Relaxed structures: amorphous SiO2/HfO2 with an oxide layer of 75% Sn and 25% Dy

Each slab has the added oxide between SiO2 below and HfO2 above. Learned potentials melted, quenched and relaxed it. DFT then relaxed only its middle, for up to 12 steps.

A slab (Dy2Hf24O111Si24Sn6), relaxed in r2SCAN:
167
Lattice="10.5 0 0 0 10.5 0 0 0 29" pbc="T T F"
O 7.79 6.24 5.113
O 10.41 6.859 5.103
O 4.939 6.402 5.165
O 6.233 4.165 5.338
O 9.533 4.225 5.443
O 2.525 7.428 5.488
O 0.733 9.463 5.474
O 2.498 0.951 5.653
O 7.831 2.153 5.735
Si 6.339 5.727 5.668
Si 9.263 5.832 5.696
O 10.414 1.648 5.76
Si 0.988 7.881 5.823
O 5.089 1.95 5.897
Si 1.001 0.464 6.101
Si 6.422 2.822 6.206
Si 9.294 2.764 6.169
Si 3.802 6.824 6.28
Si 3.625 1.691 6.565
O 2.949 3.075 7.051
O 4.55 7.909 7.245
O 3.467 5.588 7.313
O 6.349 5.993 7.275
O 9.305 6.053 7.32
O 0.857 7.606 7.426
O 0.977 0.293 7.707
O 1.061 4.887 7.663
O 7.126 8.416 7.75
O 3.947 0.714 7.798
O 9.174 3.035 7.793
O 6.599 3.22 7.793
Si 2.572 4.368 7.926
Si 5.906 7.375 7.98
Si 0.24 6.236 8.056
O 9.079 9.995 8.438
O 6.504 0.295 8.543
Si 7.905 3.385 8.77
Si 7.565 9.588 8.769
Si 0.117 10.297 8.949
Si 4.982 0.667 9.07
O 2.795 4.365 9.518
O 5.723 6.985 9.499
O 7.355 4.698 9.615
O 0.139 6.543 9.644
O 0.906 9.078 9.642
O 0.107 1.092 9.904
O 8.189 2.245 9.941
O 5.099 2.044 9.977
O 4.415 10.032 10.106
Si 6.267 5.682 10.33
O 7.554 8.97 10.294
O 2.572 6.985 10.374
Si 1.052 7.67 10.444
Si 3.172 5.474 10.666
Si 9.462 1.715 10.848
O 4.788 5.195 10.855
O 7.142 6.458 11.454
Si 5.257 2.162 11.609
Si 7.06 8.079 11.573
Si 4.717 9.866 11.703
O 9.941 2.883 11.811
O 0.462 8.061 11.897
O 9.197 0.468 11.954
O 2.39 5.096 12.034
O 5.566 8.524 11.973
O 5.643 0.655 12.114
O 6.359 3.251 12.142
O 3.799 2.399 12.28
O 3.384 9.739 12.631
O 8.042 8.35 12.831
Hf 9.724 9.215 13.015
Sn 2.593 3.582 13.191
Si 6.624 3.976 13.621
Dy 9.329 2.141 13.712
O 8.288 4.354 13.667
O 5.744 5.293 13.802
O 3.46 7.413 13.869
O 0.96 2.897 14.012
Si 3.474 9.017 14.111
O 9.338 0.004 14.493
Sn 9.253 5.804 14.635
O 10.198 7.564 14.568
O 6.47 2.811 14.698
O 3.407 4.194 14.888
O 4.72 9.715 14.882
Sn 4.341 6.068 14.989
O 2.146 9.259 15.07
O 0.304 5.075 15.663
O 2.575 1.692 15.921
O 5.577 7.274 15.912
Dy 5.013 1.872 16.029
Sn 1.097 3.169 16.046
O 9.896 2.088 16.058
O 8.07 6.042 16.144
O 6.903 0.453 16.161
Hf 1.094 7.601 16.238
Hf 8.961 0.256 16.482
O 2.843 6.269 16.498
Hf 5.885 9.124 16.477
O 0.168 9.589 16.66
Sn 2.093 10.476 16.855
O 8.009 8.968 17.281
O 4.365 0.066 17.358
O 4.651 3.397 17.605
O 2.261 8.621 17.67
O 0.02 6.959 17.785
O 1.766 3.705 17.867
Hf 8.852 5.86 17.881
O 8.783 3.932 18.153
Hf 3.271 5.136 18.17
O 5.333 8.489 18.357
O 1.418 0.905 18.479
O 8.913 0.691 18.664
O 5.075 5.638 18.971
O 6.313 1.404 19.133
O 7.787 6.962 19.185
Sn 8.601 9.182 19.17
O 2.3 6.342 19.349
Hf 4.937 10.423 19.324
Hf 8.59 2.56 19.535
Hf 5.192 3.031 19.517
Hf 1.818 2.444 19.578
Hf 1.752 8.146 19.552
Hf 5.874 7.217 19.71
O 3.736 1.443 19.752
O 3.322 3.9 20.035
O 10.38 8.949 20.018
O 10.45 3.173 20.088
O 3.435 9.122 20.145
O 6.84 9.298 20.148
O 6.992 3.757 20.151
O 1.691 2.545 21.748
O 5.189 2.544 21.748
O 8.69 2.544 21.749
O 1.688 7.794 21.749
O 5.19 7.794 21.751
O 8.69 7.794 21.751
O 1.694 5.07 21.941
O 5.19 5.069 21.945
O 8.691 5.068 21.948
O 1.691 10.32 21.944
O 5.193 10.319 21.944
O 8.69 10.318 21.948
Hf 3.441 3.955 22.233
Hf 6.939 3.956 22.233
Hf 10.442 3.956 22.232
Hf 3.441 9.206 22.233
Hf 6.94 9.205 22.238
Hf 10.441 9.205 22.236
Hf 1.692 1.292 23.331
Hf 5.191 1.29 23.331
Hf 8.691 1.291 23.333
Hf 1.692 6.54 23.331
Hf 5.19 6.54 23.334
Hf 8.692 6.54 23.334
O 3.441 2.583 23.704
O 6.937 2.582 23.703
O 10.441 2.582 23.702
O 3.437 7.833 23.703
O 6.94 7.833 23.709
O 10.441 7.83 23.706
O 3.442 0.143 23.758
O 6.94 0.143 23.762
O 10.441 0.143 23.758
O 3.442 5.393 23.76
O 6.939 5.394 23.758
O 10.444 5.39 23.757

A slab (Dy2Hf24O111Si24Sn6), relaxed in r2SCAN:
167
Lattice="10.5 0 0 0 10.5 0 0 0 29" pbc="T T F"
O 7.074 5.351 5.116
O 8.519 3.264 5.187
O 4.987 6.878 5.276
O 9.658 9.838 5.307
O 0.181 1.954 5.455
O 0.359 4.674 5.467
O 2.232 6.563 5.545
O 10.15 7.222 5.478
O 5.812 2.971 5.554
O 3.707 4.437 5.59
O 7.643 7.976 5.556
Si 7.146 3.866 5.784
Si 6.57 6.749 5.766
Si 9.993 3.36 5.878
Si 3.713 6.039 5.938
Si 0.732 6.16 6.047
Si 9.18 8.419 5.983
Si 0.029 0.477 6.107
O 3.584 1.677 6.199
Si 4.358 3.107 6.288
O 1.559 10.446 6.315
Si 2.772 0.63 7.157
O 7.267 3.893 7.409
O 6.54 6.491 7.354
O 9.819 3.483 7.489
O 3.912 6.239 7.542
O 9.779 0.637 7.551
O 9.44 8.628 7.602
O 0.684 6.24 7.677
O 3.672 9.899 7.759
O 4.418 3.445 7.858
O 2.139 1.494 8.385
Si 8.556 4.02 8.364
Si 5.299 6.483 8.366
Si 9.726 9.904 8.627
O 8.817 5.601 8.687
O 5.167 7.966 8.974
Si 10.317 6.165 9.06
Si 3.986 9.061 9.1
Si 4.346 3.897 9.391
O 5.196 5.3 9.499
O 0.602 9.975 9.5
O 2.714 3.837 9.626
O 2.638 8.318 9.636
O 8.494 10.06 9.64
O 8.399 3.14 9.682
O 10.45 7.641 9.685
Si 1.977 2.367 9.785
O 0.402 2.442 10.132
O 4.579 10.148 10.124
Si 1.152 8.598 10.176
O 0.295 5.339 10.403
O 4.964 2.839 10.478
Si 9.467 2.71 10.824
O 2.704 1.796 11.149
Si 8.34 10.419 11.201
O 8.851 1.398 11.527
Si 5.245 9.901 11.575
O 6.842 10.086 11.587
Si 4.189 2.142 11.759
O 1.144 8.565 11.783
Si 10.073 5.337 11.893
O 9.493 3.825 11.973
O 8.897 6.46 11.952
O 4.872 8.422 12.06
O 9.222 9.474 12.193
O 4.714 0.714 12.384
Si 0.181 9.187 12.928
O 4.473 3.159 13.007
O 0.532 5.537 13.191
O 6.455 6.232 13.537
Sn 8.12 7.413 13.488
O 1.004 10.333 13.674
Sn 4.848 7.477 13.81
O 10.012 8.143 14.009
O 3.095 8.261 14.157
O 6.535 8.693 14.243
Si 0.56 4.749 14.636
Sn 5.213 2.607 14.745
O 1.938 3.908 14.665
O 9.782 3.793 14.793
O 3.34 1.324 14.883
Sn 2.578 9.964 14.913
O 6.479 1.162 14.981
O 6.837 3.745 15.373
O 4.748 6.248 15.432
O 8.271 6.772 15.403
Hf 6.628 5.655 15.708
Sn 6.353 9.877 15.837
O 0.617 5.785 15.935
Dy 8.945 2.336 15.999
Sn 2.31 2.596 16.05
Dy 10.137 7.795 16.198
O 0.616 1.545 16.279
O 4.254 3.469 16.294
O 1.254 9.383 16.303
O 4.337 9.784 16.308
O 8.267 10.24 16.308
O 6.562 8.663 17.556
O 9.715 3.715 17.661
O 2.193 3.806 17.711
O 5.96 5.855 17.699
Hf 0.741 0.162 17.849
O 2.671 1.255 17.81
Hf 4.091 5.01 17.78
O 2.545 6.326 17.905
O 9.59 6.499 17.893
O 6.029 0.81 18.044
O 9.354 1.191 18.067
Hf 0.581 5.132 18.061
O 9.852 9.131 18.307
Hf 4.114 10.278 18.309
Hf 7.908 10.185 18.383
O 2.228 9.359 18.752
O 4.356 3.525 19.161
O 7.559 3.462 19.248
Hf 6.161 7.36 19.236
Hf 9.395 2.676 19.432
O 4.538 8.664 19.399
Hf 6.037 2.298 19.495
Hf 2.412 2.543 19.478
Hf 9.35 7.531 19.543
Hf 2.716 7.558 19.477
O 0.722 3.778 19.74
O 0.866 1.141 19.788
O 4.335 6.207 19.809
O 7.7 8.752 19.768
O 0.794 6.583 19.863
O 7.755 1.03 19.994
O 4.18 1.064 19.951
O 7.786 6.274 19.952
O 2.531 2.226 21.575
O 6.036 2.223 21.574
O 9.533 2.226 21.578
O 2.53 7.477 21.576
O 6.035 7.473 21.572
O 9.536 7.474 21.572
O 2.534 4.947 21.771
O 6.034 4.946 21.765
O 9.535 4.946 21.773
O 2.533 10.199 21.773
O 6.035 10.195 21.767
O 9.533 10.197 21.768
Hf 0.782 0.813 22.06
Hf 4.285 0.811 22.057
Hf 7.784 0.812 22.058
Hf 0.784 6.062 22.06
Hf 4.284 6.061 22.056
Hf 7.785 6.06 22.054
Hf 2.534 3.474 23.16
Hf 6.034 3.475 23.157
Hf 9.533 3.475 23.164
Hf 2.533 8.725 23.161
Hf 6.034 8.723 23.157
Hf 9.533 8.724 23.158
O 0.783 2.18 23.535
O 4.283 2.178 23.529
O 7.784 2.18 23.534
O 0.782 7.43 23.534
O 4.286 7.427 23.53
O 7.785 7.429 23.527
O 0.784 4.623 23.587
O 4.285 4.62 23.583
O 7.78 4.623 23.584
O 0.781 9.873 23.585
O 4.285 9.87 23.584
O 7.783 9.871 23.585

A slab (Dy2Hf24O111Si24Sn6), relaxed in r2SCAN:
167
Lattice="10.5 0 0 0 10.5 0 0 0 29" pbc="T T F"
O 1.726 0.815 5.135
O 8.563 4.352 5.188
O 4.494 1.259 5.333
O 8.873 7.211 5.268
O 9.904 9.843 5.256
O 7.326 1.817 5.459
O 9.898 2.016 5.493
O 2.766 3.223 5.516
O 5.592 3.574 5.74
Si 0.227 0.651 5.797
Si 2.967 1.622 5.827
Si 8.208 5.837 5.844
O 6.58 5.995 5.797
Si 8.563 2.838 5.874
Si 5.797 2.002 6.001
O 1.761 5.754 6.02
Si 9.53 8.482 6.083
Si 2.728 4.519 6.469
Si 5.654 4.928 6.605
O 0.451 7.987 6.637
O 4.114 5.325 6.731
Si 1.43 6.865 7.172
O 8.553 8.902 7.297
O 0.432 0.506 7.412
O 2.876 1.287 7.421
O 8.64 5.703 7.415
O 8.455 3.114 7.488
O 5.712 1.647 7.572
O 2.737 7.598 7.802
O 4.405 9.665 7.807
O 2.188 3.916 7.885
O 6.353 4.644 8.052
Si 7.969 4.474 8.262
Si 1.719 0.686 8.396
O 0.811 6.047 8.424
Si 5.345 0.333 8.463
Si 3.34 8.789 8.66
O 6.681 10.021 8.714
Si 8.082 9.222 8.794
Si 1.663 4.848 9.101
O 2.124 9.779 9.057
O 7.658 7.734 9.416
O 1.409 1.668 9.631
O 8.463 4.561 9.759
O 4.66 0.796 9.857
O 3.009 5.304 9.864
O 9.037 9.927 9.888
O 3.998 8.235 10.027
O 0.583 4.182 10.07
O 5.732 5.983 10.438
Si 6.888 7.118 10.691
Si 1.388 1.432 11.244
Si 8.19 4.718 11.333
Sn 4.087 5.41 11.44
O 0.408 0.195 11.527
Si 4.4 0.844 11.464
O 6.222 8.364 11.498
Si 4.602 8.45 11.512
Si 9.294 10.367 11.46
O 2.942 1.501 11.718
O 7.152 3.558 11.662
Si 0.514 4.135 11.664
O 7.923 6.296 11.66
O 8.315 1.15 11.817
O 5.658 1.533 12.149
O 0.68 2.607 12.095
O 4.202 9.867 12.102
O 9.56 4.606 12.24
O 1.694 4.979 12.332
O 4.087 7.204 12.428
Si 7.149 2.121 12.491
O 9.168 9.178 12.537
O 4.243 4.613 13.303
O 7.236 2.554 13.997
Hf 2.16 4.545 14.243
O 6.762 5.693 14.229
Hf 4.955 6.404 14.398
O 7.904 0.022 14.54
Dy 8.988 6.153 14.518
Sn 9.632 9.537 14.487
O 0.235 7.887 14.572
O 2.895 6.355 14.829
O 0.529 5.335 14.973
O 1.993 2.798 15.069
O 5.192 8.248 15.141
O 0.316 0.406 15.177
Dy 6.512 3.764 15.557
Sn 6.644 9.565 15.607
O 8.368 8.157 15.726
O 5.511 0.67 15.925
O 8.56 4.613 15.894
Sn 1.388 7.052 15.999
O 4.887 5.679 16.325
Hf 1.232 1.611 16.427
O 4.58 3.014 16.709
O 2.659 8.433 16.883
O 3.086 0.679 17.012
Si 4.559 1.406 17.001
Hf 4.491 7.74 17.226
O 10.348 6.855 17.326
O 10.292 2.677 17.446
O 6.401 8.675 17.397
O 7.306 3 17.607
O 2.14 5.91 17.572
Hf 8.905 4.172 17.766
O 2.252 2.938 17.912
Sn 8.632 7.84 17.858
Hf 3.541 4.494 18.028
O 7.696 6.086 17.974
O 0.719 10.184 17.999
O 8.396 9.77 18.434
O 5.233 1.167 18.505
O 4.557 6.474 18.734
Hf 2.587 9.86 18.706
O 4.487 9.17 18.768
O 10.283 4.658 19.221
O 5.096 4.168 19.282
Hf 0.91 6.423 19.272
Hf 6.382 9.787 19.272
Sn 6.38 2.667 19.367
Hf 0.883 2.867 19.38
Hf 6.317 5.982 19.462
O 9.868 7.852 19.549
Hf 10.091 10.06 19.622
O 9.995 1.444 19.814
O 2.276 4.618 19.844
O 2.082 8.114 19.767
O 2.244 0.975 19.865
O 7.301 0.996 19.942
O 7.566 4.345 19.866
O 7.07 7.936 19.858
O 0.948 2.768 21.496
O 6.198 2.768 21.502
O 0.946 6.269 21.497
O 6.196 6.27 21.502
O 0.946 9.767 21.497
O 6.195 9.769 21.503
O 3.477 2.769 21.695
O 8.725 2.769 21.699
O 3.475 6.268 21.696
O 8.723 6.272 21.7
O 3.474 9.769 21.696
O 8.723 9.77 21.7
Hf 2.363 1.019 21.98
Hf 7.612 1.02 21.988
Hf 2.364 4.517 21.98
Hf 7.613 4.519 21.986
Hf 2.362 8.018 21.98
Hf 7.61 8.02 21.989
Hf 4.949 2.767 23.086
Hf 10.201 2.768 23.084
Hf 4.946 6.267 23.086
Hf 10.199 6.269 23.083
Hf 4.946 9.768 23.087
Hf 10.199 9.768 23.084
O 0.994 1.02 23.451
O 3.801 1.019 23.509
O 6.243 1.018 23.459
O 9.054 1.02 23.512
O 0.995 4.516 23.451
O 3.803 4.519 23.51
O 6.243 4.518 23.456
O 9.055 4.521 23.511
O 0.994 8.019 23.454
O 3.801 8.018 23.508
O 6.242 8.018 23.461
O 9.054 8.021 23.512

A slab (Dy2Hf24O111Si24Sn6), relaxed in r2SCAN:
167
Lattice="10.5 0 0 0 10.5 0 0 0 29" pbc="T T F"
O 9.453 1.031 5.119
O 2.692 1.472 5.132
O 0.976 9.902 5.111
O 9.105 8.671 5.318
O 3.424 9.337 5.304
O 3.265 4.152 5.354
O 4.354 6.725 5.378
O 8.498 3.562 5.501
Si 9.963 10.041 5.631
O 0.69 3.065 5.75
Si 2.359 10.477 5.726
O 5.934 4.643 5.789
O 8.193 6.123 5.845
Si 9.647 2.476 5.914
Si 2.338 2.895 5.882
Si 4.397 5.188 5.992
Si 4.208 8.184 6.125
Si 7.524 4.675 6.229
O 5.645 8.907 6.403
Si 8.807 7.499 6.451
O 10.143 7.243 7.314
O 9.979 10.101 7.253
O 2.252 0.192 7.359
O 2.799 2.696 7.439
O 9.347 2.107 7.477
O 3.351 7.867 7.478
O 7.481 0.161 7.605
O 3.961 5.355 7.561
O 7.769 8.031 7.558
Si 6.704 9.219 7.588
O 7.533 4.379 7.816
Si 9.003 0.622 8.034
Si 2.952 1.328 8.303
Si 3.072 6.487 8.313
O 1.5 6.109 8.446
O 4.458 0.77 8.567
Si 10.447 6.417 8.678
O 5.883 9.042 8.955
O 9.966 4.904 9.145
O 9.188 0.535 9.617
O 2.288 1.642 9.743
Si 4.995 10.173 9.651
O 3.468 6.856 9.86
O 9.908 7.336 9.929
O 3.741 9.485 10.345
O 4.088 3.501 10.488
Si 10.487 4.269 10.549
O 6.659 2.811 10.647
O 1.598 4.057 10.596
O 5.959 0.302 10.768
Si 2.606 2.837 10.786
O 9.902 2.773 10.799
Si 9.522 1.22 11.029
Si 5.531 3.855 10.964
Si 3.305 8.049 10.97
O 1.75 8.438 11.35
Si 9.54 6.906 11.46
Si 6.654 1.454 11.61
O 0.219 0.251 11.659
O 5.844 5.189 11.697
O 10.238 5.432 11.687
O 7.976 6.678 11.814
O 8.188 1.097 11.942
Si 0.701 9.249 12.245
O 2.686 2.223 12.265
O 4.088 7.682 12.292
O 10.008 8.162 12.421
Si 7.135 5.607 12.711
O 5.715 1.827 12.859
O 7.92 4.251 13.016
Sn 1.429 1.412 13.486
O 10.262 2.319 13.511
O 1.342 9.873 13.661
O 6.47 6.343 13.992
Dy 5.003 8.217 14.105
O 6.848 9.612 14.412
Sn 5.855 0.894 14.645
Hf 8.813 3.282 14.567
O 4.114 10.28 14.587
O 7.495 1.967 14.991
O 2.194 1.9 15.275
O 8.488 4.88 15.628
O 3.438 7.705 15.747
Dy 2.275 9.664 15.932
O 10.481 3.374 16.071
Sn 6.933 5.918 16.062
O 5.87 7.715 16.14
O 0.826 7.797 16.145
Sn 2.121 6.262 16.291
Si 1.079 2.257 16.438
O 5.577 4.471 16.36
O 8.367 7.546 16.355
Sn 7.257 9.253 16.38
O 5.961 0.37 16.581
O 0.596 0.709 16.707
Hf 9.892 7.562 17.716
O 8.772 9.645 17.7
O 3.55 5.902 17.751
Hf 4.679 7.689 17.848
O 3.567 9.521 17.787
O 1.519 2.828 17.912
O 1.007 5.905 18.025
O 4.006 2.327 18.083
O 9.021 5.712 18.094
O 6.268 6.107 18.183
O 9.377 2.27 18.344
O 6.476 2.388 18.306
Hf 5.205 4.044 18.279
O 6.185 9.147 18.296
O 0.809 9.181 18.353
Sn 10.2 0.414 18.535
Hf 5.153 0.69 18.474
Hf 10.243 4.124 18.471
O 8.911 7.735 19.538
O 3.658 7.651 19.623
Hf 2.616 2.415 19.651
O 3.638 4.222 19.749
Hf 2.403 5.919 19.692
Hf 7.667 5.929 19.711
Hf 2.383 9.311 19.682
Hf 7.832 2.348 19.76
Hf 7.611 9.254 19.775
O 3.605 0.565 19.865
O 8.83 0.449 20.01
O 1.119 0.76 19.996
O 8.872 4.122 19.968
O 6.335 0.589 20.142
O 1.083 4.157 20.084
O 6.364 4.217 20.082
O 1.232 7.55 20.243
O 6.477 7.584 20.299
O 2.279 2.374 21.823
O 7.529 2.374 21.825
O 2.278 5.868 21.821
O 7.528 5.87 21.826
O 2.277 9.373 21.819
O 7.526 9.372 21.824
O 5 2.369 22.013
O 10.251 2.377 22.019
O 5 5.866 22.018
O 10.249 5.872 22.017
O 4.999 9.368 22.015
O 10.249 9.373 22.019
Hf 0.865 0.624 22.305
Hf 6.116 0.62 22.306
Hf 0.868 4.125 22.307
Hf 6.118 4.119 22.306
Hf 0.863 7.622 22.303
Hf 6.114 7.618 22.306
Hf 3.532 2.368 23.407
Hf 8.781 2.373 23.41
Hf 3.529 5.866 23.407
Hf 8.78 5.871 23.41
Hf 3.527 9.367 23.404
Hf 8.777 9.371 23.409
O 2.235 0.619 23.778
O 4.676 0.618 23.828
O 7.484 0.622 23.781
O 9.926 0.624 23.831
O 2.237 4.122 23.782
O 4.679 4.115 23.832
O 7.486 4.122 23.783
O 9.929 4.125 23.836
O 2.233 7.623 23.774
O 4.674 7.616 23.83
O 7.483 7.625 23.781
O 9.925 7.621 23.832

A slab (Dy2Hf24O111Si24Sn6), relaxed in r2SCAN:
167
Lattice="10.5 0 0 0 10.5 0 0 0 30" pbc="T T F"
O 9.097 1.572 5.494
O 8.231 4.339 5.582
O 7.171 6.848 5.584
O 8.261 9.441 5.639
O 0.413 10.182 5.883
Si 9.341 0.075 6.145
O 3.192 10.084 6.235
Si 8.939 3.014 6.286
O 5.529 4.785 6.254
Si 7.1 5.345 6.264
Si 7.196 8.347 6.272
O 5.653 8.899 6.29
O 5.599 0.946 6.468
O 2.897 3.779 6.707
O 10.487 3.394 6.797
Si 4.717 10.113 6.855
Si 1.708 10.411 6.867
O 1.726 1.472 7.305
O 7.702 2.66 7.309
Si 4.393 4.19 7.313
Si 1.526 3.075 7.371
Si 6.295 1.896 7.606
O 9.164 0.213 7.763
O 7.541 5.536 7.824
O 7.702 8.119 7.801
O 5.116 2.912 8.008
O 1.435 9.415 8.123
O 4.138 5.215 8.546
O 4.487 10.1 8.464
O 6.744 0.899 8.798
Si 7.386 6.855 8.768
O 1.603 3.578 8.904
Si 8.28 0.438 9.083
O 3.244 7.507 9.114
O 5.848 6.997 9.267
Si 2.101 8.62 9.431
Si 4.389 6.43 9.516
O 8.383 6.722 9.998
O 7.988 9.58 9.953
Si 4.283 10.397 10.049
O 9.034 1.405 10.175
O 1.004 7.859 10.352
O 2.854 9.706 10.368
O 4.051 1.431 10.514
Si 1.235 3.876 10.463
O 5.49 9.823 10.943
O 10.258 4.281 11.035
O 4.589 5.795 10.977
O 1.624 2.462 11.116
O 2.213 5.012 11.051
Si 7.044 9.566 11.287
Si 8.277 7.037 11.582
Si 3.083 2.034 11.666
Si 8.906 1.331 11.818
Si 3.594 4.963 11.931
Si 0.621 7.851 11.945
O 7.054 8.059 11.915
O 9.515 7.955 12.02
O 7.692 0.286 12.19
O 3.852 3.362 12.204
O 8.257 5.558 12.273
O 8.553 2.832 12.389
Si 9.307 4.3 12.372
O 10.298 0.861 12.512
O 1.27 9.176 12.565
O 2.586 0.939 12.767
O 0.94 6.597 12.896
Si 1.158 0.177 13.083
O 3.668 5.779 13.274
O 9.915 4.455 13.901
O 1.145 0.134 14.7
Hf 0.971 5.894 14.748
O 4.263 1.595 14.895
Sn 4.233 5.904 15.14
O 5.374 4.234 15.205
O 2.627 7.204 15.201
O 2.471 4.619 15.3
O 5.645 7.215 15.469
Sn 2.695 0.725 15.704
Si 5.127 2.718 15.731
Dy 8.484 3.937 15.742
O 6.665 2.179 15.858
O 0.387 7.228 16.231
O 8.203 9.431 16.181
O 8.143 6.083 16.339
O 0.112 4.728 16.451
O 1.712 2.051 16.719
Sn 7.045 7.831 16.694
O 8.975 2.187 16.949
O 3.028 9.649 16.86
Hf 7.415 0.575 16.953
O 4.272 2.785 17.133
Hf 2.206 3.845 17.127
Hf 2.247 7.793 17.055
O 5.905 9.572 17.136
O 3.525 6.136 17.338
Sn 9.692 6.169 17.695
O 8.462 7.706 18.436
O 8.798 4.491 18.579
O 5.877 7.453 18.633
O 8.37 0.381 18.676
O 5.978 1.026 18.655
Sn 9.787 2.567 18.741
O 0.882 3.82 18.72
O 0.732 7.417 18.652
Hf 4.712 9.583 18.728
O 0.436 0.881 18.935
O 3.326 4.149 18.895
O 5.907 4.255 18.959
O 3.212 8.226 19.045
Sn 4.634 5.872 19.092
Dy 9.862 9.398 19.078
O 3.471 0.602 19.237
Hf 4.601 2.492 19.272
O 8.379 2.484 20.21
Hf 7.223 0.694 20.345
Hf 7.423 4.365 20.329
Hf 7.275 7.641 20.338
Hf 1.82 0.927 20.401
Hf 1.914 4.22 20.444
Hf 1.83 7.497 20.424
O 3.177 5.994 20.489
O 8.374 6.066 20.62
O 5.752 9.521 20.556
O 3.121 2.535 20.721
O 0.966 9.44 20.735
O 8.373 9.371 20.668
O 5.853 6.024 20.833
O 5.897 2.377 20.866
O 0.592 2.539 20.898
O 0.686 5.903 20.886
O 1.783 0.715 22.496
O 7.035 0.722 22.503
O 1.785 4.218 22.497
O 7.035 4.212 22.503
O 1.784 7.716 22.501
O 7.034 7.717 22.502
O 4.507 0.718 22.692
O 9.756 0.716 22.691
O 4.507 4.216 22.695
O 9.757 4.218 22.694
O 4.508 7.716 22.696
O 9.756 7.717 22.695
Hf 0.371 2.467 22.978
Hf 5.624 2.467 22.988
Hf 0.372 5.968 22.983
Hf 5.621 5.966 22.985
Hf 0.372 9.467 22.982
Hf 5.622 9.468 22.983
Hf 3.035 0.715 24.081
Hf 8.287 0.716 24.086
Hf 3.035 4.215 24.084
Hf 8.287 4.215 24.087
Hf 3.036 7.715 24.085
Hf 8.286 7.716 24.085
O 1.741 2.467 24.451
O 4.182 2.464 24.51
O 6.992 2.47 24.465
O 9.435 2.465 24.507
O 1.741 5.967 24.458
O 4.183 5.965 24.51
O 6.992 5.968 24.458
O 9.433 5.966 24.509
O 1.741 9.471 24.456
O 4.182 9.466 24.507
O 6.992 9.47 24.456
O 9.433 9.467 24.509
